Relaxed crystal structures

K2ReF6 (P-3m1), relaxed in r2SCAN+rVV10:
{"group": "P-3m1", "cell": {"a": 5.797, "c": 4.46}, "sites": [["K", "2d", "1/3", "2/3", 0.7122], ["Re", "1a", 0, 0, 0], ["F", "6i", 0.1656, -0.1656, 0.2323]]}

Na2ReBr6 (Fm-3m), relaxed in r2SCAN+rVV10:
{"group": "Fm-3m", "cell": {"a": 10.168}, "sites": [["Na", "8c", 0.25, 0.25, 0.25], ["Re", "4a", 0, 0, 0], ["Br", "24e", 0.2462, 0, 0]]}

Na2ReBr6 (P42/mnm), relaxed in r2SCAN+rVV10:
{"group": "P4_2/mnm", "cell": {"a": 6.56, "c": 12.282}, "sites": [["Re", "2a", 0, 0, 0], ["Na", "4e", 0, 0, 0.3349], ["Br", "4f", 0.2714, 0.2714, 0], ["Br", "8j", 0.312, 0.312, 0.352]]}
